Relaxed structures: amorphous Al63Zr37 oxynitride with 49% N

A learned potential made each cell by melting and quenching, and DFT then relaxed it at 0 K.

A cell of the glass, with its volume free (Al26N28O29Zr16), relaxed in r2SCAN+rVV10:
99
Lattice="10.6298 0 0 0 10.6298 0 0 0 10.6298" pbc="T T T"
Zr 9.207 1.047 0.064
O 10.35 5.794 0.075
O 1.742 9.636 0.069
N 7.825 10.07 0.109
Al 5.992 4.784 0.409
N 5.31 0.797 0.607
O 3.08 6.666 0.602
N 7.743 4.34 0.654
Zr 2.883 4.636 0.762
O 8.225 7.384 1.081
Al 1.377 1.814 1.243
O 4.702 3.647 1.157
O 5.58 6.364 1.232
N 10.625 0.607 1.517
Al 4.305 7.89 1.47
Al 9.756 6.567 1.592
N 1.524 3.571 1.725
O 8.12 1.69 1.786
Al 4.548 1.941 1.768
O 2.867 1.144 2.002
Zr 1.298 9.351 2.057
Al 6.806 7.236 2.174
O 0.098 7.82 2.322
Zr 6.689 10.589 2.34
Zr 8.312 3.72 2.577
N 5.807 8.721 2.556
N 3.097 8.58 2.741
Al 9.501 1.002 2.947
N 9.685 5.324 2.906
N 5.096 1.216 3.4
Al 0.721 3.804 3.35
N 9.855 2.671 3.594
N 8.349 10.422 3.738
O 6.881 6.535 3.827
O 1.116 10.341 3.918
Zr 2.926 1.015 4.136
O 1.608 5.282 4.066
Zr 4.356 8.562 4.341
N 7.346 3.603 4.405
N 4.758 4.331 4.391
O 1.678 2.656 4.47
Zr 10.401 6.316 4.581
Al 6.345 5.097 4.833
Al 3.267 5.204 4.796
Zr 5.6 2.489 4.997
Al 8.973 3.112 5.191
O 3.725 6.885 5.275
Al 7.162 7.439 5.335
N 3.26 9.942 5.42
Al 1.446 9.447 5.45
O 1.21 7.683 5.642
N 9.757 4.757 5.733
N 8.945 7.756 5.675
Zr 8.963 9.961 5.658
O 6.047 8.649 5.932
N 3.637 2.062 5.992
O 6.027 0.718 6.079
Al 2.062 3.039 6.151
N 8.875 1.704 6.379
N 6.775 5.978 6.478
N 2.777 4.692 6.581
N 0.267 10.189 6.636
Zr 2.385 6.649 7.017
Zr 4.224 0.373 7.061
O 6.304 2.969 7.144
Al 7.282 1.281 7.25
Al 10.363 1.226 7.317
Al 10.259 4.222 7.395
Zr 8.65 6.507 7.434
O 7.898 10.13 7.401
N 0.793 2.749 7.515
Al 6.506 9.072 7.682
O 0.253 5.867 7.826
Zr 4.09 3.674 8.129
Al 5.889 6.288 8.148
O 4.219 6.905 8.207
O 2.676 10.198 8.261
N 8.727 4.532 8.456
Al 7.124 3.602 8.587
N 5.456 10.248 8.603
O 4.032 1.804 8.695
N 7.159 7.581 8.666
N 1.794 7.626 8.826
Zr 0.878 9.551 8.773
O 10.223 0.549 8.993
O 7.424 1.811 9.118
N 5.704 4.705 9.172
Al 1.278 2.879 9.33
O 9.76 8.038 9.266
Al 0.354 6.72 9.364
N 2.562 4.219 9.454
Al 3.374 7.515 9.679
Al 6.471 0.415 9.893
Zr 3.618 0.123 10.109
Al 8.146 8.346 10.124
O 1.997 1.568 10.236
O 10.285 2.98 10.215
Al 9.23 4.415 10.238
O 4.27 8.754 10.536

A cell of the glass, with its volume free (Al28N28O30Zr15), relaxed in r2SCAN+rVV10:
101
Lattice="10.6682 0 0 0 10.6682 0 0 0 10.6682" pbc="T T T"
Al 4.739 10.017 0.022
Al 6.664 1.627 0.299
N 3.407 8.657 0.341
O 8.353 2.049 0.571
Zr 10.177 0.906 0.785
N 5.526 3.02 0.842
Zr 8.858 4.086 0.908
Al 5.731 4.922 0.983
O 7.389 5.404 0.981
Al 4.385 7.24 1.099
Al 1.869 3.21 1.218
O 7.983 8.975 1.195
Al 1.842 9.346 1.214
N 5.858 0.244 1.355
N 0.092 2.775 1.542
N 0.438 7.985 1.468
Al 9.509 8.753 2.079
O 3.091 2.326 2.227
N 4.477 5.646 2.19
O 5.482 8.193 2.158
Al 6.675 9.508 2.27
O 1.727 4.591 2.392
N 9.901 10.491 2.432
Zr 5.127 1.771 2.664
O 2.387 9.306 2.94
N 8.769 4.316 2.996
Al 3.148 4.977 3.302
O 8.908 7.733 3.406
Zr 0.022 3.75 3.509
Zr 1.122 7.367 3.524
Al 8.637 5.978 3.79
Zr 5.048 6.958 3.817
Al 10.215 0.787 3.876
Al 2.689 2.021 3.916
O 6.84 6.204 4.025
O 7.132 9.878 3.977
O 10.585 5.818 4.07
O 1.078 1.614 4.213
N 6.165 2.548 4.198
N 2.905 6.563 4.219
N 3.977 0.829 4.32
O 9.384 2.27 4.337
Al 3.264 9.78 4.42
O 3.22 3.649 4.59
O 0.248 8.712 4.602
O 4.723 8.818 4.751
Zr 7.838 3.366 5.057
Zr 8.925 9.06 5.116
Al 6.082 9.689 5.446
N 9.929 0.088 5.524
N 8.604 5.358 5.636
N 0.632 3.772 5.758
O 4.934 6.26 5.835
Zr 4.977 2.006 5.93
O 2.409 9.111 5.86
Al 10.43 5.372 6.11
O 7.166 8.393 6.119
Al 0.697 9.631 6.202
Al 2.409 3.803 6.259
Zr 6.911 6.366 6.256
O 0.971 6.818 6.26
Zr 3.031 7.009 6.392
Zr 0.002 1.861 6.48
N 5.765 0.311 6.677
O 6.332 3.687 6.691
O 8.692 2.313 6.834
O 3.102 2.291 6.912
O 9.907 8.646 6.973
N 1.003 0.144 7.637
N 2.547 5.07 7.551
Al 0.075 7.337 7.737
N 10.135 5.663 8.001
N 6.88 6.189 8.307
N 3.972 7.345 8.293
Al 6.529 4.298 8.372
Al 5.741 0.157 8.483
N 0.177 2.544 8.647
Zr 8.752 2.115 8.831
Al 3.73 5.487 8.934
Zr 2.125 1.266 9.024
O 4.892 4.085 9.039
Zr 0.986 4.499 9.019
Al 5.68 7.443 9.045
Al 8.602 5.816 9.075
Al 0.211 9.906 9.098
O 6.786 1.405 9.208
N 0.868 8.126 9.195
N 8.085 3.992 9.348
N 4.234 0.818 9.545
N 6.167 9.212 9.513
Al 2.638 7.744 9.558
N 9.225 10.518 9.683
O 8.913 7.497 9.847
Al 4.304 2.729 10.105
O 2.395 6.004 10.061
Al 8.033 9.123 10.064
N 2.495 3.146 10.162
O 5.155 6.334 10.446
N 1.298 0.04 10.601
O 10.296 5.376 10.632
Al 10.597 7.159 10.563

A cell of the glass, with its volume free (Al26N28O29Zr16), relaxed in r2SCAN+rVV10:
99
Lattice="10.5929 0 0 0 10.5929 0 0 0 10.5929" pbc="T T T"
N 4.62 6.451 0.445
Zr 3.605 8.332 0.445
N 10.409 8.374 0.444
N 3.064 2.405 0.484
Zr 6.303 10.05 0.545
N 6.09 3.844 0.748
N 7.947 9.136 1.022
Al 2.689 0.776 1.214
O 2.35 5.629 1.425
Zr 9.175 0.078 1.544
O 7.426 1.167 1.485
Al 9.39 3.948 1.548
O 10.007 5.613 1.473
O 0.895 0.366 1.656
N 0.535 3.227 1.659
Al 5.57 5.386 1.664
Zr 8.947 7.476 1.814
Al 0.752 9.086 1.78
Al 6.819 2.753 2.118
N 5.189 9.361 2.115
Al 0.931 4.957 2.19
N 6.898 6.547 2.283
N 2.311 8.432 2.348
N 8.174 3.769 2.922
Al 2.605 6.716 2.852
N 3.235 0.623 2.961
Al 5.731 7.821 2.999
N 9.822 9.077 2.951
Al 5.001 0.259 3.204
O 5.674 1.94 3.274
O 5.388 4.498 3.336
Zr 1.184 1.841 3.369
N 9.603 1.242 3.474
O 4.225 6.841 3.451
Al 2.632 9.6 3.732
O 1.348 5.796 3.796
O 9.116 6.466 3.762
O 2.666 3.315 3.915
Al 4.433 3.129 3.995
Zr 7.299 5.59 4.138
Al 9.111 2.847 4.21
O 0.183 3.388 4.598
N 6.341 7.508 4.75
Zr 9.833 10.213 4.667
O 5.713 10.256 4.721
N 1.347 10.57 4.683
O 2.982 8.508 5.194
Al 1.796 4.161 5.341
Zr 10.312 6.544 5.362
O 7.886 2.856 5.537
O 4.592 2.246 5.583
Zr 4.526 6.744 5.576
Zr 6.524 1.206 5.701
O 3.352 4.975 5.947
O 10.518 8.449 6.018
N 8.189 10.385 5.991
Zr 6.725 8.85 6.23
N 5.907 5.145 6.333
N 8.664 5.998 6.378
Zr 1.69 9.526 6.405
O 1.912 2.642 6.473
O 0.91 5.297 6.51
O 0.016 0.617 6.786
Al 3.414 1.727 6.854
Zr 7.659 4.245 7.093
Al 4.462 4.36 7.223
N 4.998 8.03 7.205
N 5.927 0.265 7.411
Al 0.48 2.223 7.399
N 3 0.082 7.674
N 9.819 3.519 7.9
O 8.032 8.389 7.9
Zr 9.241 10.074 7.873
O 4.023 2.837 8.036
Al 8.627 6.744 8.109
Al 4.624 9.697 8.121
Al 0.397 4.961 8.203
O 0.656 9.389 8.509
N 6.752 3.109 8.569
Al 6.746 1.292 8.741
O 10.317 6.586 8.656
O 4.242 5.151 8.873
Al 1.736 0.175 9.118
N 7.397 5.83 9.108
Zr 5.542 6.855 9.073
N 8.463 0.769 9.219
N 0.718 1.737 9.304
Al 9.458 2.339 9.319
O 1.569 4.56 9.568
N 2.425 7.412 9.637
Al 0.679 7.852 9.554
N 5.2 8.911 9.732
O 5.532 1.134 10.047
Zr 4.653 2.936 9.999
Al 7.293 4.206 9.977
Al 2.91 5.743 10.196
O 2.682 10.205 10.498
Al 1.422 3.009 10.554
O 8.806 3.435 10.571

A cell of the glass, with its volume free (Al27N29O29Zr16), relaxed in r2SCAN+rVV10:
101
Lattice="10.6295 0 0 0 10.6295 0 0 0 10.6295" pbc="T T T"
Al 6.272 7.219 0.073
Al 1.525 9.008 0.233
N 6.654 5.453 0.273
N 1.543 7.134 0.261
Al 10.464 0.702 0.374
O 0.374 3.584 0.537
O 10.418 9.537 0.453
N 9.461 5.798 0.561
Zr 3.541 6.588 0.842
Al 4.791 9.339 0.817
Al 8.609 9.319 0.786
O 1.471 1.241 0.995
Zr 7.185 1.701 1.162
Zr 5.189 4.177 1.217
N 2.985 9.53 1.321
Al 0.269 6.365 1.421
O 5.674 0.061 1.554
Zr 3.594 1.231 1.585
Al 8.007 5.416 1.555
N 5.4 7.826 1.592
N 9.511 1.407 1.717
O 5.316 2.367 2.013
O 7.682 3.694 2.117
Zr 0.539 2.749 2.336
O 1.296 5.323 2.544
N 4.35 5.528 2.576
N 8.283 9.43 2.573
N 2.687 2.845 2.767
O 10.165 7.209 2.801
O 7.486 6.456 2.93
Al 9.132 0.324 3.18
O 7.492 1.286 3.27
Al 2.869 4.658 3.294
Al 5.613 6.896 3.277
Zr 2.812 9.381 3.433
Al 8.532 7.874 3.6
N 3.989 0.356 3.717
Al 8.136 2.924 3.678
Zr 6.207 10.124 3.652
O 0.986 10.271 3.733
N 10.025 2.797 4.066
O 4.242 7.982 4.086
Al 3.46 2.051 4.259
Zr 0.59 6.383 4.389
N 6.946 8.427 4.672
O 4.653 3.123 4.883
O 1.802 8.04 4.873
O 9.468 0.164 4.989
N 2.36 5.23 4.981
N 7.708 3.739 5.245
O 5.575 5.996 5.183
N 9.766 8.05 5.234
Al 0.466 9.361 5.223
O 6.534 0.36 5.421
Al 0.199 1.395 5.443
O 2.087 2.058 5.401
Al 9.494 3.779 5.641
Zr 3.436 6.867 5.769
N 10.369 5.349 5.939
Zr 5.93 4.052 5.988
Al 6.413 7.35 6.079
Zr 8.206 9.585 6.307
N 1.056 10.57 6.541
Al 9.523 6.809 6.631
N 10.38 2.626 6.722
Zr 1.705 3.996 6.745
Al 2.513 1 6.842
Al 5.663 0.74 6.873
O 4.017 0.062 7.057
N 4.933 7.691 7.11
N 7.86 7.362 7.185
O 5.601 2.412 7.386
O 2.359 7.67 7.432
N 3.356 5.183 7.606
O 6.749 10.335 7.773
N 2.643 2.468 7.948
N 9.346 9.578 8.001
O 5.967 4.884 8.193
Al 0.377 10.275 8.244
Al 9.713 2.438 8.34
Al 4.741 6.219 8.303
O 10.262 6.974 8.332
Zr 3.835 8.951 8.331
Al 8.779 7.961 8.708
Zr 4.358 3.329 8.813
N 0.863 4.438 8.808
Zr 1.565 6.364 8.843
N 8.686 3.61 9.176
O 1.83 9.563 9.195
N 0.123 1.253 9.276
Al 6.881 9.922 9.437
Al 7.096 4.294 9.51
N 4.486 7.35 9.735
Zr 1.675 2.604 9.846
O 5.119 9.91 9.777
Al 9.99 4.553 10.015
N 7.645 8.327 10.129
O 6.165 2.906 10.216
O 3.633 2.016 10.339
O 7.896 0.236 10.541
N 3.714 4.729 10.483

A cell of the glass, with its volume free (Al26N28O29Zr16), relaxed in r2SCAN+rVV10:
99
Lattice="10.5334 0 0 0 10.5334 0 0 0 10.5334" pbc="T T T"
Al 3.105 1.62 0.023
Al 4.817 9.824 0.011
O 4.227 5.032 0.106
Zr 7.965 10.326 0.214
O 9.668 1.052 0.317
O 3.126 10.376 0.458
N 6.08 0.46 0.777
N 4.521 8.173 0.835
N 9.217 3.951 0.882
O 0.654 7.033 0.853
Zr 0.743 4.796 1.244
O 6.103 3.402 1.268
Al 9.927 8.217 1.443
Al 9.88 2.295 1.543
O 8.469 6.965 1.453
O 3.796 1.976 1.618
Zr 7.479 4.877 1.821
Al 4.288 5.075 1.911
Al 5.558 1.808 2.016
N 1.027 2.848 2.026
O 2.557 5.412 2.064
Zr 6.334 8.149 2.076
O 8.555 9.451 2.138
Zr 2.967 9.137 2.248
O 0.58 9.265 2.424
N 5.749 6.134 2.462
O 9.213 1.521 3.025
O 0.211 5.845 3.086
Zr 2.541 2.18 3.208
O 4.144 3.843 3.165
O 5.03 9.246 3.173
Al 9.82 10.288 3.238
Al 1.886 6.214 3.439
O 3.059 7.522 3.534
N 2.873 0.087 3.663
N 7.914 4.836 3.832
N 5.718 1.616 3.952
O 7.102 7.719 4.145
Al 6.567 6.038 4.172
Al 9.62 5.25 4.29
O 0.554 0.916 4.525
Al 9.795 2.118 4.655
O 9.246 9.695 4.812
Zr 4.654 10.252 4.886
Zr 4.844 3.392 4.964
Al 3.835 6.758 5.11
N 2.902 2.816 5.244
N 2.171 5.857 5.235
Al 1.79 10.377 5.2
N 10.397 3.816 5.251
Al 7.776 8.851 5.261
N 5.306 5.566 5.447
Al 6.782 1.349 5.524
O 9.752 6.548 5.462
Al 1.693 4.134 5.812
Al 0.904 7.01 5.927
O 4.174 8.285 5.896
N 8.414 2.043 5.974
N 1.224 8.786 5.99
N 6.539 10.065 5.952
N 3.114 0.193 6.479
Al 9.012 3.723 6.536
Al 10.057 9.411 6.456
N 5.396 2.14 6.689
N 8.546 8.346 6.955
O 7.93 5.148 7.085
Al 6.057 5.593 7.154
Al 9.147 6.633 7.245
Zr 3.241 2.06 7.428
O 0.414 6.561 7.547
Zr 3.102 8.923 7.544
N 10.377 0.243 7.594
N 2.215 3.887 7.553
Al 9.01 1.4 7.682
O 6.042 7.194 7.886
Zr 6.879 9.094 7.927
N 9.712 3.14 8.179
O 4.986 4.825 8.345
Zr 5.97 1.515 8.597
N 7.757 0.367 8.678
N 3.167 6.886 8.716
O 4.82 9.876 8.702
Al 0.955 3.336 8.799
Al 3.132 4.987 8.823
O 1.637 8.993 8.973
O 9.182 6.371 9.13
O 7.007 3.115 9.182
N 1.717 1.73 9.351
N 4.348 2.397 9.428
Zr 1.109 7.005 9.416
Zr 0.48 0.038 9.457
Zr 8.59 4.351 9.485
N 1.384 4.862 9.831
Zr 5.078 6.883 9.787
Al 5.586 3.972 9.99
N 6.876 5.553 10.232
N 6.887 8.501 10.151
Al 8.024 7.08 10.258
O 9.717 8.922 10.311

A cell of the glass, with its volume free (Al28N28O30Zr15), relaxed in r2SCAN+rVV10:
101
Lattice="10.6782 0 0 0 10.6782 0 0 0 10.6782" pbc="T T T"
N 0.057 6.494 0.097
Zr 2.655 1.603 0.399
O 0.792 2.644 0.404
Al 6.897 9.225 0.4
O 8.018 3.052 0.54
Al 8.574 1.256 0.703
N 6.935 0.355 0.817
Al 3.887 8.783 0.834
O 0.219 9.47 0.928
O 3.721 10.6 0.993
Zr 4.403 4.434 1.496
O 2.672 5.575 1.574
Al 7.618 6.381 1.631
O 5.837 2.531 1.79
O 7.205 8.183 1.833
Zr 0.816 5.599 2
N 9.695 1.041 2.143
Al 0.422 2.225 2.077
Al 7.239 3.553 2.126
N 6.331 5.166 2.231
Al 5.979 0.838 2.29
O 1.911 1.25 2.287
Al 10.625 10.101 2.616
N 3.646 8.507 2.663
Al 3.035 10.507 2.782
O 3.535 3.391 2.88
N 9.014 5.903 2.989
N 0.633 3.742 3.086
O 9.47 8.876 3.181
Al 7.727 9.055 3.332
O 4.591 0.501 3.394
N 7.192 0.172 3.619
N 8.191 3.22 3.634
Al 8.658 1.388 3.706
N 1.486 9.854 3.712
N 0.961 6.746 3.794
Al 9.688 4.27 3.885
Al 2.166 8.139 3.872
Al 9.851 7.305 3.965
Al 2.273 3.38 4.06
Zr 4.963 7.843 4.193
Zr 6.916 5.352 4.394
N 7.106 7.714 4.477
O 4.944 5.897 4.62
Al 5.757 0.27 4.754
N 9.908 0.823 4.885
O 2.418 1.909 5.106
O 2.628 4.686 5.243
O 3.189 7.743 5.304
O 5.259 9.402 5.432
Zr 1.047 0.347 5.495
Al 1.155 5.694 5.512
O 6.031 3.952 5.626
N 10.261 4.686 5.612
O 9.812 7.842 5.656
Al 4.397 4.755 6.015
N 5.494 1.191 6.229
Al 3.724 1.738 6.344
O 7.566 5.861 6.296
Al 9.08 0.954 6.527
Zr 7.901 7.977 6.492
O 8.093 2.45 6.722
O 1.104 9.382 6.696
Zr 8.811 4.431 6.942
Al 6.211 2.745 6.985
Al 3.167 7.188 7.017
N 8.214 10.063 7.026
O 3.164 0.3 7.18
N 4.145 3.244 7.178
N 1.411 6.594 7.171
Al 0.066 7.971 7.235
O 0.044 1.331 7.316
Zr 5.216 10.025 7.427
N 4.396 5.923 7.571
O 6.328 8.162 7.836
N 9.402 6.747 8.018
O 3.715 8.575 8.002
Zr 2.106 9.735 8.495
N 6.584 3.528 8.797
O 1.66 3.972 8.847
Zr 3.687 4.234 8.816
Zr 0.377 5.611 8.841
Al 7.859 10.437 8.778
N 6.1 0.399 8.922
N 9.598 4.035 8.898
N 0.31 8.802 9.032
Zr 0.119 2.282 9.068
Zr 5.636 6.758 9.187
O 1.774 0.809 9.491
N 9.269 0.865 9.715
Al 8.896 7.221 9.725
Al 7.96 4.278 9.821
N 8.31 8.968 9.952
Zr 5.998 2.023 10.134
Al 9.939 9.862 10.099
O 4.506 5.585 10.322
N 7.598 6.061 10.393
O 2.589 8.463 10.406
N 4.089 2.908 10.503
O 5.367 8.39 10.6
Al 0.926 8.107 10.655
